CaCdBi2S4Br2 (C2/m)

This crystal was built from CaBiS2Br (C2/m; itself a constructed crystal) by replacing 50% of the Ca by Cd in an ordered pattern.

The geometry is from r2SCAN (our DFT code, 500 eV cutoff) under symmetry constraints. Single-point runs followed with the hybrid HSE06 (our DFT code). Values from PBEsol (our DFT code) follow a separate relaxation.

Computing times, on virtual CPUs of a shared AMD EPYC server
Method | k-points | One run
r2SCAN (our DFT code) | 7×7×3 | 95 s on 1 CPU
PBEsol (our DFT code) | 7×7×3 | 46 s on 1 CPU
MS-B86bl (VASP) | 7×7×3 | not given
r2SCAN+rVV10 (our DFT code) | 7×7×3 | 63 s on 1 CPU
HSE06 (our DFT code) | 4×4×2 | 84 s on 2 CPUs
DSH (our DFT code) | 4×4×2 | 81 s on 2 CPUs
One run is the wall time to compute the 10-atom cell from scratch, at fixed geometry with those k-points, plus any analysis of its bands, orbitals and charges, which differs between methods. One run of DSH (our DFT code) leaves out the run for its permittivity.

Spin-orbit coupling is left out of the properties listed below, though the crystal holds Bi. The formation energy's elemental references include the Br2 molecule and the S8 molecule.

The crystal is monoclinic (C2/m). Its primitive cell in extended XYZ format, in Å:
10
Lattice="0.0066 6.5646 -2.03 0.0066 6.5646 2.03 9.9462 0.0098 0" pbc="T T T"
S 7.608 1.135 0
S 2.351 12.004 0
S 9.401 4.701 0
S 0.559 8.438 0
Cd 0 0 0
Ca 4.973 0.005 0
Br 5.746 4.721 0
Br 4.213 8.418 0
Bi 1.842 3.694 0
Bi 8.118 9.445 0

Ca has 4 Br at 2.85 and 2 S at 2.87 Å; Cd has 6 S at 2.59 to 2.82 Å; Bi has 5 S at 2.59 to 3.02 Å.

At 0 K, r2SCAN finds no imaginary vibration at the zone centre. Its r2SCAN energy of mixing from CaBiS2Br and CdBiS2Br in the C2/m structure is −14 meV/atom.

Property | r2SCAN | HSE06 | PBEsol
Band gap (eV) | 2.23 | 2.65 | 1.85
Formation energy (eV/atom) | −1.125 | n/a | −0.987
Volume per atom (Å³) | 26.51 | n/a | 25.41
Mean static permittivity | 31.7 | n/a | 32.7
Bulk modulus (GPa) | n/a | n/a | 39
Harmonic-mean electron mass (m_e) | 0.414 | n/a | n/a

In r2SCAN the gap is nearly direct; the valence edge is mainly S p; the conduction edge is mainly Bi p.